Relaxed structures from a DFT study of the midpoint of the slip by 1/6[11-2] on (111) in a random fcc Ir0.833Ru0.167 alloy

They can include metastable forms and reference structures, such as a clean host or a free molecule. Learned potentials proposed many of the starting structures, and made any amorphous part.

The alloy (Ir60Ru12), relaxed in r2SCAN with the slip held at 50% of its length:
72
Lattice="8.1333 -4.6958 0 0 9.3915 0 -0.6778 0.3913 13.3465" pbc="T T T"
Ir 6.095 -3.518 1.257
Ir 2.038 -1.177 1.289
Ir 4.747 -1.172 1.269
Ir 7.469 -1.167 1.275
Ir 0.672 1.174 1.278
Ir 3.382 1.17 1.284
Ir 6.11 1.171 1.275
Ru 2.027 3.533 1.283
Ir 4.74 3.521 1.279
Ir 7.467 3.517 1.288
Ru 0.677 5.865 1.279
Ir 3.378 5.867 1.271
Ir 0.69 4.306 3.449
Ir 7.46 -2.752 3.466
Ir 4.736 -2.728 3.47
Ru 0.695 -0.39 3.463
Ru 3.375 -0.393 3.47
Ir 6.087 -0.387 3.471
Ir 2.037 1.947 3.468
Ir 4.737 1.959 3.484
Ir 7.464 1.96 3.464
Ir 3.381 4.292 3.467
Ir 6.109 4.296 3.484
Ir 2.024 6.668 3.457
Ir 6.096 -1.961 5.695
Ir 3.397 -1.947 5.691
Ir 2.042 0.389 5.676
Ir 4.739 0.403 5.679
Ir 7.444 0.4 5.69
Ir 0.687 2.734 5.686
Ru 3.4 2.742 5.676
Ru 6.084 2.744 5.691
Ir 2.038 5.079 5.679
Ir 4.752 5.077 5.697
Ir 7.45 5.079 5.684
Ir 0.666 7.44 5.667
Ru 6.095 -3.51 7.901
Ir 2.052 -1.171 7.906
Ru 4.745 -1.187 7.912
Ir 7.436 -1.185 7.901
Ir 0.671 1.171 7.897
Ir 3.398 1.167 7.897
Ir 6.095 1.175 7.891
Ir 2.039 3.517 7.89
Ir 4.749 3.528 7.882
Ir 7.446 3.53 7.89
Ir 0.676 5.866 7.895
Ir 3.408 5.879 7.908
Ru 4.737 -2.712 10.128
Ir 7.424 -2.738 10.113
Ir 0.693 -0.386 10.113
Ru 3.399 -0.42 10.129
Ir 6.072 -0.417 10.114
Ir 2.043 1.946 10.11
Ir 4.745 1.945 10.105
Ir 7.456 1.955 10.11
Ir 0.675 4.306 10.116
Ir 3.394 4.314 10.11
Ir 6.095 4.322 10.108
Ir 2.061 6.668 10.116
Ir 7.445 -4.293 12.307
Ru 3.406 -1.956 12.286
Ru 6.09 -1.962 12.286
Ir 2.035 0.388 12.308
Ir 4.74 0.371 12.291
Ir 7.458 0.385 12.32
Ir 0.672 2.745 12.315
Ir 3.387 2.742 12.306
Ir 6.102 2.734 12.311
Ir 2.038 5.093 12.315
Ir 4.741 5.105 12.297
Ir 0.688 7.431 12.307

The alloy (Ir60Ru12), relaxed in r2SCAN with the slip held at 50% of its length:
72
Lattice="8.1333 -4.6958 0 0 9.3915 0 0 -0.7826 13.3458" pbc="T T T"
Ir 5.419 -1.562 1.148
Ru 2.711 3.143 1.15
Ru 1.364 5.482 1.149
Ir 6.777 -3.913 1.152
Ir 2.712 -1.572 1.168
Ir 1.354 0.782 1.164
Ir 4.058 0.782 1.158
Ir 6.79 0.78 1.163
Ir 0.005 3.135 1.155
Ir 5.415 3.127 1.163
Ir 4.057 5.478 1.157
Ir 0.006 7.82 1.166
Ru 4.055 -1.573 3.485
Ir 6.774 -1.562 3.469
Ir 0.003 0.779 3.475
Ir 2.717 0.773 3.485
Ir 5.419 0.777 3.487
Ir 8.131 0.79 3.48
Ir 1.357 3.135 3.465
Ir 4.062 3.129 3.469
Ir 6.784 3.131 3.483
Ir 2.71 5.487 3.465
Ir 5.417 5.489 3.48
Ru 1.366 7.816 3.477
Ir 1.343 6.27 5.647
Ir 6.774 -3.137 5.685
Ir 2.719 -0.784 5.651
Ir 5.413 -0.769 5.663
Ir 8.124 -0.772 5.676
Ir 1.366 1.559 5.673
Ru 4.078 1.569 5.657
Ru 6.762 1.568 5.669
Ir 2.717 3.904 5.665
Ir 5.428 3.899 5.684
Ir 8.131 3.901 5.665
Ir 4.074 6.275 5.671
Ru 5.421 -2.364 7.898
Ir 8.114 -2.358 7.886
Ir 1.347 0 7.882
Ir 4.077 -0.007 7.882
Ir 6.776 -0.002 7.876
Ir 2.719 2.346 7.875
Ir 5.427 2.351 7.867
Ir 8.124 2.355 7.874
Ir 1.355 4.692 7.883
Ir 4.086 4.705 7.896
Ru 6.766 4.711 7.89
Ir 2.731 7.046 7.892
Ir 8.108 -3.915 10.093
Ru 4.077 -1.588 10.101
Ir 6.751 -1.589 10.096
Ir 2.718 0.773 10.097
Ir 5.421 0.772 10.09
Ir 1.352 3.13 10.106
Ir 4.072 3.14 10.098
Ir 6.774 3.147 10.095
Ir 0 5.479 10.098
Ir 2.733 5.497 10.098
Ru 5.419 5.497 10.099
Ir 1.371 7.831 10.095
Ru 6.759 -3.136 12.3
Ir 2.719 -0.796 12.309
Ir 5.417 -0.81 12.3
Ir 1.353 1.574 12.325
Ir 4.06 1.572 12.316
Ir 6.774 1.561 12.308
Ir 0.001 3.909 12.327
Ir 2.712 3.919 12.337
Ir 5.422 3.942 12.305
Ir 8.128 3.927 12.307
Ir 1.37 6.249 12.32
Ru 4.087 6.266 12.299

The alloy (Ir60Ru12), relaxed in r2SCAN with the slip held at 50% of its length:
72
Lattice="8.1333 -4.6958 0 0 9.3915 0 0.6778 0.3913 13.3459" pbc="T T T"
Ir 6.773 5.489 1.148
Ir 5.412 -1.568 1.154
Ir 8.145 -1.558 1.161
Ir 1.356 0.784 1.175
Ir 4.059 0.779 1.171
Ir 6.791 0.783 1.164
Ru 2.708 3.142 1.171
Ir 5.409 3.127 1.168
Ir 8.149 3.128 1.181
Ru 1.368 5.468 1.164
Ir 4.049 5.475 1.154
Ir 2.713 7.825 1.185
Ir 1.355 3.915 3.348
Ir 2.712 6.272 3.347
Ir 8.141 -3.138 3.355
Ru 4.053 -0.784 3.357
Ir 6.766 -0.778 3.361
Ir 2.713 1.56 3.351
Ir 5.419 1.562 3.366
Ir 8.141 1.566 3.356
Ir 4.069 3.91 3.362
Ir 6.783 3.908 3.375
Ir 5.421 6.268 3.357
Ru 1.355 8.606 3.351
Ir 4.745 -1.953 5.677
Ir 7.456 -1.96 5.686
Ir 0.669 0.386 5.671
Ir 3.392 0.39 5.668
Ir 6.096 0.398 5.677
Ir 2.042 2.733 5.677
Ru 4.755 2.745 5.676
Ru 7.455 2.745 5.688
Ir 0.669 5.096 5.679
Ir 3.389 5.082 5.669
Ir 6.099 5.079 5.684
Ir 2.029 7.438 5.658
Ir 6.103 3.524 7.843
Ru 7.444 -3.507 7.87
Ir 3.412 -1.17 7.879
Ru 6.099 -1.188 7.881
Ir 2.025 1.17 7.868
Ir 4.754 1.168 7.863
Ir 7.451 1.174 7.857
Ir 0.657 3.51 7.872
Ir 3.399 3.517 7.861
Ir 2.033 5.866 7.871
Ir 4.768 5.883 7.882
Ir 0.663 8.223 7.853
Ru 6.097 -2.721 10.083
Ir 2.048 -0.385 10.084
Ru 4.754 -0.415 10.091
Ir 7.431 -0.416 10.083
Ir 3.395 1.947 10.083
Ir 6.097 1.944 10.075
Ir 0.653 1.955 10.078
Ir 2.03 4.307 10.089
Ir 4.749 4.314 10.082
Ir 7.453 4.322 10.08
Ir 0.678 6.653 10.082
Ir 3.411 6.669 10.085
Ru 4.764 -1.952 12.278
Ru 7.439 -1.964 12.282
Ir 0.673 0.402 12.295
Ir 3.398 0.381 12.296
Ir 6.096 0.366 12.287
Ir 2.029 2.747 12.305
Ir 4.74 2.746 12.299
Ir 7.452 2.733 12.297
Ir 0.677 5.084 12.309
Ir 3.39 5.095 12.312
Ir 6.101 5.109 12.291
Ir 2.043 7.428 12.299

The alloy (Ir60Ru12), relaxed in r2SCAN with the slip held at 50% of its length:
72
Lattice="8.1333 -4.6958 0 0 9.3915 0 -0.6778 0.3913 13.3463" pbc="T T T"
Ir 6.773 -3.902 1.136
Ir 5.417 -1.568 1.138
Ir 6.792 0.779 1.15
Ir 0.011 3.139 1.148
Ru 1.368 5.468 1.143
Ir 4.053 5.479 1.142
Ir 1.354 0.786 1.156
Ir 4.059 0.78 1.154
Ru 2.707 3.142 1.152
Ir 5.411 3.128 1.154
Ir 0.011 7.82 1.16
Ir 2.713 7.822 1.158
Ir 2.706 6.274 3.349
Ir 5.416 -3.121 3.361
Ru 1.37 -0.779 3.372
Ru 4.046 -0.782 3.378
Ir 6.768 -0.78 3.359
Ir 0.009 1.552 3.357
Ir 2.721 1.552 3.37
Ir 5.412 1.568 3.383
Ir 1.364 3.918 3.35
Ir 4.06 3.899 3.365
Ir 6.79 3.903 3.378
Ir 0 6.272 3.369
Ir 5.419 0.01 5.549
Ru 4.084 2.347 5.548
Ir 1.348 7.047 5.541
Ir 4.075 -2.346 5.567
Ir 6.775 -2.342 5.565
Ir 2.717 -0.006 5.555
Ir 1.359 2.346 5.558
Ru 6.775 2.347 5.554
Ir -0.013 4.704 5.563
Ir 2.711 4.691 5.554
Ir 5.422 4.688 5.565
Ir -0.009 9.388 5.552
Ru 6.089 -3.514 7.883
Ir 2.052 -1.172 7.882
Ru 4.74 -1.182 7.894
Ir 7.445 -1.182 7.88
Ir 0.679 1.171 7.87
Ir 3.396 1.165 7.876
Ir 6.09 1.175 7.862
Ir 2.04 3.516 7.871
Ir 4.749 3.53 7.865
Ir 7.453 3.528 7.87
Ir 0.673 5.868 7.87
Ir 3.402 5.877 7.886
Ru 4.749 -2.718 10.051
Ir 7.424 -2.741 10.061
Ir 0.693 -0.387 10.069
Ru 3.411 -0.423 10.059
Ir 6.07 -0.416 10.064
Ir 2.038 1.948 10.073
Ir 4.743 1.947 10.066
Ir 7.452 1.955 10.069
Ir 0.674 4.307 10.074
Ir 3.394 4.315 10.07
Ir 6.093 4.326 10.063
Ir 2.056 6.668 10.072
Ir 7.451 -4.296 12.28
Ru 6.084 -1.96 12.265
Ru 3.403 -1.948 12.269
Ir 2.038 0.381 12.286
Ir 4.738 0.365 12.272
Ir 7.459 0.387 12.294
Ir 0.676 2.746 12.29
Ir 3.384 2.742 12.285
Ir 6.098 2.734 12.285
Ir 2.037 5.095 12.297
Ir 4.744 5.109 12.279
Ir 0.691 7.429 12.284

The alloy (Ir60Ru12), relaxed in r2SCAN with the slip held at 50% of its length:
72
Lattice="8.1333 -4.6958 0 0 9.3915 0 0 -0.7826 13.3466" pbc="T T T"
Ir 6.775 -3.904 1.123
Ir 2.711 -1.567 1.147
Ir 5.416 -1.567 1.127
Ir 1.354 0.786 1.141
Ir 4.06 0.783 1.137
Ir 6.791 0.784 1.135
Ir 0.012 3.138 1.135
Ru 2.709 3.139 1.135
Ir 5.411 3.126 1.143
Ru 1.366 5.468 1.127
Ir 4.054 5.475 1.129
Ir 0.01 7.821 1.144
Ir 5.416 -3.121 3.346
Ru 1.368 -0.783 3.349
Ir 6.767 -0.778 3.347
Ir 0.004 1.556 3.344
Ir 2.717 1.553 3.35
Ir 1.363 3.916 3.34
Ir 4.062 3.903 3.348
Ir 2.706 6.274 3.335
Ru 4.053 -0.784 3.355
Ir 5.416 1.565 3.359
Ir 6.786 3.906 3.364
Ir 0.004 6.268 3.35
Ir 2.717 0 5.547
Ir 1.344 7.052 5.545
Ir 8.128 -4.704 5.564
Ir 6.771 -2.358 5.582
Ir 4.074 -2.337 5.567
Ir 5.415 0.009 5.567
Ir 8.124 0.013 5.564
Ir 1.366 2.345 5.561
Ru 4.078 2.35 5.565
Ru 6.762 2.349 5.576
Ir 2.718 4.688 5.558
Ir 5.431 4.683 5.585
Ir 2.721 3.128 7.747
Ir 5.426 3.136 7.742
Ir 8.126 3.138 7.747
Ru 6.774 -3.9 7.765
Ir 2.722 -1.565 7.758
Ru 5.424 -1.571 7.755
Ir 8.119 -1.573 7.755
Ir 1.35 0.784 7.761
Ir 4.073 0.769 7.756
Ir 6.777 0.771 7.753
Ir 1.355 5.475 7.759
Ir 4.075 5.491 7.771
Ir 8.116 -3.915 10.072
Ru 4.068 -1.584 10.081
Ir 6.765 -1.582 10.065
Ir 2.717 0.776 10.074
Ir 5.423 0.775 10.065
Ir 8.131 0.788 10.076
Ir 1.354 3.131 10.076
Ir 4.069 3.142 10.072
Ir 6.775 3.148 10.075
Ir 2.729 5.488 10.083
Ru 5.416 5.483 10.093
Ir 1.367 7.829 10.07
Ru 6.758 -3.133 12.24
Ru 4.089 6.274 12.232
Ir 2.723 -0.799 12.264
Ir 5.416 -0.815 12.25
Ir 1.352 1.571 12.28
Ir 4.062 1.571 12.273
Ir 6.774 1.56 12.27
Ir 0 3.905 12.28
Ir 2.711 3.921 12.287
Ir 5.421 3.945 12.256
Ir 8.13 3.924 12.27
Ir 1.368 6.252 12.276

The alloy (Ir60Ru12), relaxed in r2SCAN with the slip held at 50% of its length:
72
Lattice="8.1333 -4.6958 0 0 9.3915 0 0.6778 0.3913 13.346" pbc="T T T"
Ir 5.412 -1.572 1.105
Ir 8.143 -1.56 1.109
Ir 1.359 0.784 1.132
Ir 4.06 0.783 1.13
Ir 6.793 0.784 1.122
Ru 2.706 3.141 1.115
Ir 5.411 3.13 1.127
Ir 8.148 3.126 1.133
Ru 1.365 5.466 1.107
Ir 4.049 5.48 1.104
Ir 6.775 5.489 1.11
Ir 2.713 7.821 1.126
Ir 8.138 -3.141 3.329
Ru 4.054 -0.783 3.344
Ir 6.768 -0.778 3.335
Ir 2.716 1.553 3.336
Ir 5.414 1.564 3.344
Ir 8.138 1.571 3.333
Ir 1.362 3.918 3.324
Ir 4.061 3.903 3.334
Ir 6.786 3.905 3.349
Ir 2.707 6.274 3.321
Ir 5.416 6.271 3.337
Ru 1.369 8.609 3.333
Ir 2.719 -0.003 5.539
Ir 5.416 0.013 5.542
Ru 4.075 2.353 5.542
Ir 2.714 4.687 5.541
Ir 8.132 4.687 5.545
Ir 1.343 7.047 5.532
Ir 6.774 -2.352 5.559
Ir 8.125 0.01 5.554
Ir 1.366 2.344 5.552
Ru 6.763 2.349 5.556
Ir 5.428 4.686 5.562
Ir 4.072 7.053 5.553
Ir 5.428 3.131 7.743
Ir 8.122 3.138 7.748
Ru 5.423 -1.579 7.796
Ir 8.107 -1.578 7.767
Ir 1.342 0.78 7.761
Ir 4.077 0.773 7.761
Ir 6.771 0.779 7.756
Ir 2.719 3.126 7.751
Ir 1.355 5.475 7.76
Ir 4.094 5.49 7.78
Ru 6.767 5.499 7.781
Ir 2.736 7.833 7.775
Ru 5.417 6.262 9.942
Ir 8.125 -3.132 9.956
Ru 4.065 -0.801 9.954
Ir 6.757 -0.797 9.964
Ir 2.716 1.56 9.958
Ir 5.419 1.557 9.952
Ir 8.136 1.566 9.956
Ir 1.354 3.917 9.966
Ir 4.075 3.922 9.956
Ir 6.772 3.927 9.953
Ir 2.73 6.276 9.95
Ir 1.364 8.612 9.955
Ru 4.76 -1.951 12.256
Ru 7.447 -1.961 12.273
Ir 0.672 0.398 12.275
Ir 3.396 0.388 12.27
Ir 6.095 0.373 12.273
Ir 2.024 2.74 12.276
Ir 4.739 2.746 12.275
Ir 7.455 2.734 12.273
Ir 0.669 5.081 12.283
Ir 3.394 5.095 12.286
Ir 6.103 5.099 12.268
Ir 2.049 7.433 12.275

The alloy (Ir60Ru12), relaxed in r2SCAN with the slip held at 50% of its length:
72
Lattice="8.1333 -4.6958 0 0 9.3916 0 -0.6778 0.3913 13.3464" pbc="T T T"
Ir 4.737 -1.179 1.274
Ir 7.459 -1.175 1.276
Ir 0.683 1.167 1.273
Ir 3.395 1.186 1.279
Ir 6.095 1.184 1.274
Ir 2.051 3.534 1.289
Ru 4.73 3.53 1.3
Ir 7.457 3.521 1.275
Ir 0.687 5.867 1.265
Ru 3.384 5.86 1.279
Ir 6.085 5.869 1.275
Ir 2.041 8.204 1.27
Ru 4.736 1.978 3.448
Ru 3.41 4.297 3.437
Ir 7.444 -2.735 3.479
Ir 3.396 -0.386 3.485
Ir 6.094 -0.386 3.482
Ir 2.052 1.965 3.47
Ir 7.444 1.956 3.467
Ir 0.692 4.303 3.477
Ir 6.068 4.293 3.458
Ir 2.057 6.638 3.461
Ir 4.73 6.65 3.471
Ir 0.673 8.999 3.472
Ir 7.45 -4.297 5.683
Ru 3.4 -1.955 5.679
Ru 6.09 -1.956 5.689
Ir 2.046 0.387 5.693
Ir 4.739 0.378 5.687
Ir 7.451 0.385 5.683
Ir 0.67 2.739 5.678
Ir 3.397 2.74 5.69
Ir 6.09 2.739 5.678
Ir 2.042 5.099 5.681
Ir 4.736 5.095 5.68
Ir 0.686 7.439 5.691
Ir 2.047 -1.167 7.895
Ir 4.736 -1.176 7.887
Ir 7.447 -1.177 7.891
Ir 0.694 1.181 7.901
Ru 3.391 1.19 7.905
Ir 6.079 1.182 7.892
Ir 2.058 3.513 7.919
Ru 4.731 3.514 7.904
Ir 7.445 3.525 7.904
Ir 0.676 5.869 7.899
Ir 3.398 5.857 7.889
Ir 6.097 5.863 7.889
Ir 7.468 -2.741 10.108
Ir 0.683 -0.39 10.127
Ir 3.383 -0.381 10.114
Ir 6.102 -0.39 10.112
Ru 2.044 1.962 10.101
Ir 4.719 1.969 10.091
Ir 7.467 1.959 10.119
Ir 0.701 4.293 10.113
Ru 3.387 4.289 10.115
Ir 6.084 4.296 10.105
Ir 4.725 6.647 10.118
Ir 2.039 6.651 10.14
Ir 7.458 -4.306 12.308
Ir 6.087 -1.959 12.303
Ir 2.04 0.382 12.295
Ir 4.736 0.384 12.313
Ir 7.456 0.402 12.302
Ir 0.679 2.737 12.302
Ir 3.391 2.741 12.294
Ir 6.1 2.747 12.31
Ir 2.04 5.095 12.317
Ir 4.735 5.09 12.301
Ru 0.696 7.427 12.301
Ru 3.388 7.428 12.309

The alloy (Ir60Ru12), relaxed in r2SCAN with the slip held at 50% of its length:
72
Lattice="8.1333 -4.6958 0 0 9.3916 0 0 -0.7826 13.3463" pbc="T T T"
Ir 2.719 -1.578 1.143
Ru 4.068 5.48 1.142
Ir 6.768 -3.922 1.157
Ir 5.412 -1.569 1.152
Ir 8.129 -1.568 1.166
Ir 1.364 0.776 1.158
Ir 4.07 0.792 1.173
Ir 6.77 0.792 1.164
Ir 2.726 3.138 1.161
Ru 5.419 3.142 1.17
Ir 8.13 3.129 1.153
Ir 1.362 5.477 1.155
Ir 8.122 -3.909 3.481
Ir 4.07 -1.565 3.483
Ir 6.776 -1.555 3.483
Ir 2.725 0.794 3.477
Ru 5.418 0.79 3.484
Ir 8.126 0.788 3.469
Ir 1.367 3.133 3.475
Ru 4.07 3.119 3.468
Ir 6.761 3.125 3.474
Ir 2.724 5.467 3.476
Ir 5.418 5.467 3.475
Ir 1.354 7.828 3.47
Ru 6.766 -3.127 5.666
Ir 2.725 -0.787 5.678
Ir 5.415 -0.792 5.659
Ir 8.128 -0.793 5.672
Ir 1.346 1.562 5.669
Ir 4.078 1.569 5.667
Ir 6.765 1.565 5.666
Ir 2.726 3.922 5.661
Ir 5.411 3.922 5.664
Ir 8.125 3.921 5.67
Ir 1.364 6.261 5.675
Ru 4.08 6.267 5.657
Ir 5.414 -2.351 7.873
Ir 8.124 -2.35 7.875
Ir 1.373 0.008 7.884
Ru 4.066 0.012 7.898
Ir 6.756 0.009 7.876
Ir 2.734 2.34 7.904
Ru 5.41 2.341 7.896
Ir 8.125 2.35 7.888
Ir 1.355 4.697 7.883
Ir 4.074 4.684 7.879
Ir 6.774 4.689 7.876
Ir 2.727 7.05 7.878
Ir 6.776 -1.565 10.101
Ir 4.061 -1.55 10.093
Ir 0.009 0.781 10.097
Ru 2.721 0.789 10.08
Ir 5.399 0.794 10.081
Ir 1.374 3.12 10.099
Ru 4.067 3.113 10.092
Ir 6.763 3.121 10.093
Ir 0.008 5.479 10.1
Ir 2.72 5.475 10.113
Ir 5.408 5.472 10.097
Ir 1.361 7.831 10.109
Ir 6.765 -3.131 12.308
Ir 2.714 -0.796 12.299
Ir 5.414 -0.791 12.315
Ir 1.361 1.563 12.3
Ir 4.071 1.574 12.306
Ir 6.781 1.573 12.32
Ir 0.01 3.924 12.306
Ir 2.725 3.937 12.319
Ir 5.403 3.911 12.327
Ru 4.057 6.242 12.334
Ru 1.366 6.257 12.316
Ir 0.007 8.601 12.313

The alloy (Ir60Ru12), relaxed in r2SCAN with the slip held at 50% of its length:
72
Lattice="8.1333 -4.6958 0 0 9.3916 0 0.6778 0.3913 13.3462" pbc="T T T"
Ir 2.718 7.806 1.149
Ir 5.408 -1.582 1.156
Ir 8.13 -1.562 1.169
Ir 1.362 0.78 1.156
Ir 4.083 0.798 1.176
Ir 6.764 0.8 1.17
Ir 2.741 3.147 1.174
Ru 5.415 3.141 1.203
Ir 8.122 3.128 1.158
Ir 1.363 5.485 1.155
Ru 4.073 5.466 1.168
Ir 6.758 5.464 1.166
Ru 5.408 1.571 3.348
Ru 4.064 3.905 3.335
Ir 2.723 6.254 3.35
Ir 8.132 -3.13 3.367
Ir 4.074 -0.778 3.366
Ir 6.771 -0.781 3.373
Ir 2.73 1.574 3.35
Ir 8.13 1.563 3.351
Ir 1.366 3.913 3.361
Ir 6.759 3.909 3.359
Ir 5.413 6.26 3.357
Ir 1.357 8.614 3.365
Ru 7.451 -1.955 5.687
Ru 4.759 -1.948 5.678
Ir 0.664 0.395 5.675
Ir 3.397 0.39 5.678
Ir 6.1 0.385 5.68
Ir 2.025 2.739 5.668
Ir 4.749 2.739 5.676
Ir 7.446 2.738 5.674
Ir 0.673 5.08 5.675
Ir 3.397 5.098 5.662
Ir 6.095 5.089 5.681
Ir 2.04 7.436 5.678
Ir 6.089 -1.178 7.848
Ir 7.452 -3.526 7.858
Ir 3.407 -1.166 7.861
Ir 2.056 1.181 7.873
Ru 4.742 1.192 7.87
Ir 7.434 1.182 7.868
Ir 0.668 3.516 7.857
Ir 3.414 3.513 7.887
Ru 6.082 3.512 7.876
Ir 2.034 5.867 7.869
Ir 4.751 5.862 7.862
Ir 0.67 8.22 7.874
Ir 6.084 -2.748 10.084
Ir 2.035 -0.388 10.094
Ir 4.738 -0.379 10.084
Ir 7.456 -0.389 10.087
Ir 0.686 1.955 10.08
Ru 3.401 1.964 10.066
Ir 6.077 1.971 10.069
Ir 2.054 4.296 10.083
Ru 4.747 4.286 10.082
Ir 7.441 4.296 10.078
Ir 3.395 6.648 10.097
Ir 0.686 6.652 10.083
Ru 4.733 -1.963 12.302
Ir 7.442 -1.958 12.297
Ir 0.684 0.385 12.302
Ir 3.389 0.379 12.284
Ir 6.092 0.382 12.301
Ir 2.035 2.735 12.286
Ir 4.745 2.744 12.29
Ir 7.464 2.742 12.302
Ir 0.687 5.094 12.293
Ir 3.401 5.105 12.3
Ir 6.085 5.09 12.299
Ru 2.049 7.433 12.299

The alloy (Ir60Ru12), relaxed in r2SCAN with the slip held at 50% of its length:
72
Lattice="8.1333 -4.6958 0 0 9.3916 0 -0.6778 0.3913 13.3464" pbc="T T T"
Ir 5.408 -1.577 1.146
Ir 1.362 0.78 1.143
Ir 1.362 5.483 1.141
Ru 4.071 5.466 1.143
Ir 6.764 5.466 1.149
Ir -0.005 7.826 1.146
Ir 2.718 7.808 1.14
Ir 4.077 0.797 1.157
Ir 6.765 0.8 1.151
Ir -0.003 3.134 1.156
Ir 2.736 3.142 1.157
Ru 5.413 3.139 1.168
Ir 1.353 -0.782 3.363
Ir 4.075 -0.783 3.377
Ir 6.774 -0.78 3.375
Ir -0.012 1.571 3.38
Ir 2.73 1.573 3.358
Ru 5.412 1.586 3.36
Ir 1.373 3.913 3.369
Ru 4.077 3.905 3.353
Ir 6.748 3.902 3.354
Ir 2.733 6.249 3.367
Ir -0.008 6.26 3.356
Ir 5.407 6.261 3.373
Ru 4.082 -2.354 5.544
Ir 5.42 4.701 5.548
Ru 6.773 -2.347 5.556
Ir -0.007 0.007 5.56
Ir 2.72 -0.005 5.565
Ir 5.415 -0.002 5.555
Ir 1.35 2.346 5.559
Ir 6.768 2.349 5.55
Ir 4.068 2.352 5.562
Ir -0.011 4.693 5.555
Ir 2.723 4.703 5.559
Ir 1.361 7.049 5.562
Ir 2.045 -1.172 7.875
Ir 4.742 -1.174 7.87
Ir 7.458 -1.177 7.865
Ir 0.688 1.18 7.879
Ru 3.383 1.184 7.886
Ir 6.087 1.176 7.867
Ir 2.05 3.516 7.899
Ru 4.732 3.523 7.884
Ir 7.449 3.526 7.88
Ir 0.683 5.865 7.868
Ir 3.391 5.86 7.878
Ir 6.09 5.866 7.859
Ru 2.051 1.958 10.037
Ir 4.716 1.973 10.044
Ir 7.464 -2.742 10.068
Ir 0.679 -0.388 10.08
Ir 3.383 -0.376 10.067
Ir 6.099 -0.389 10.071
Ir 7.461 1.959 10.071
Ir 0.698 4.295 10.072
Ru 3.4 4.284 10.052
Ir 6.081 4.295 10.061
Ir 2.041 6.649 10.09
Ir 4.728 6.648 10.073
Ir 6.086 -1.958 12.284
Ir 2.035 0.378 12.27
Ir 4.738 0.382 12.289
Ir 7.465 0.398 12.276
Ir 0.679 2.737 12.275
Ir 3.39 2.746 12.273
Ir 6.109 2.743 12.287
Ir 2.043 5.106 12.293
Ir 4.729 5.091 12.285
Ir 7.463 5.08 12.286
Ru 0.691 7.433 12.283
Ru 3.379 7.425 12.29

The alloy (Ir60Ru12), relaxed in r2SCAN with the slip held at 50% of its length:
72
Lattice="8.1333 -4.6958 0 0 9.3916 0 0 -0.7826 13.3463" pbc="T T T"
Ir 6.763 -3.923 1.136
Ir 2.72 -1.586 1.124
Ir 5.409 -1.577 1.131
Ir 8.13 -1.562 1.138
Ir 1.362 0.781 1.128
Ir 4.078 0.794 1.146
Ir 6.764 0.801 1.138
Ir 2.736 3.143 1.144
Ir 8.128 3.129 1.13
Ir 1.364 5.483 1.127
Ru 4.07 5.465 1.133
Ru 5.412 3.139 1.159
Ir 5.41 -3.132 3.35
Ir 2.728 1.573 3.343
Ru 5.415 1.584 3.341
Ir 8.125 1.565 3.344
Ru 4.078 3.91 3.328
Ir 6.749 3.902 3.345
Ir 2.729 6.25 3.348
Ir 8.125 -3.128 3.357
Ir 1.352 -0.784 3.351
Ir 4.074 -0.779 3.359
Ir 6.774 -0.779 3.359
Ir 1.369 3.91 3.353
Ir 8.126 -4.684 5.562
Ru 4.079 -2.349 5.566
Ru 6.768 -2.349 5.574
Ir 2.727 -0.002 5.572
Ir 5.414 -0.012 5.569
Ir 8.127 -0.006 5.56
Ir 1.348 2.349 5.556
Ir 4.078 2.344 5.574
Ir 6.765 2.35 5.559
Ir 2.724 4.707 5.558
Ir 5.413 4.702 5.568
Ir 1.363 7.05 5.565
Ir 2.724 -1.554 7.749
Ir 5.418 -1.564 7.742
Ir 8.128 -1.568 7.75
Ir 4.07 5.468 7.749
Ir 6.776 -3.921 7.753
Ir 1.365 0.782 7.76
Ru 4.07 0.803 7.763
Ir 6.762 0.787 7.753
Ir 2.722 3.12 7.773
Ru 5.415 3.131 7.756
Ir 8.126 3.127 7.765
Ir 1.356 5.476 7.759
Ir 4.065 -1.556 10.077
Ir 6.773 -1.564 10.077
Ir 0.007 0.786 10.071
Ru 2.715 0.784 10.065
Ir 5.41 0.793 10.067
Ir 1.368 3.128 10.072
Ru 4.066 3.113 10.075
Ir 6.771 3.128 10.064
Ir 0.008 5.481 10.074
Ir 2.717 5.473 10.092
Ir 5.409 5.463 10.076
Ir 1.358 7.832 10.082
Ir 2.712 -0.793 12.246
Ir 6.764 -3.136 12.272
Ir 5.414 -0.793 12.273
Ir 1.361 1.561 12.255
Ir 4.067 1.575 12.253
Ir 6.784 1.567 12.276
Ir 0.011 3.92 12.263
Ir 2.727 3.931 12.271
Ir 5.403 3.915 12.268
Ru 1.369 6.262 12.264
Ru 4.056 6.256 12.266
Ir 0.005 8.597 12.274
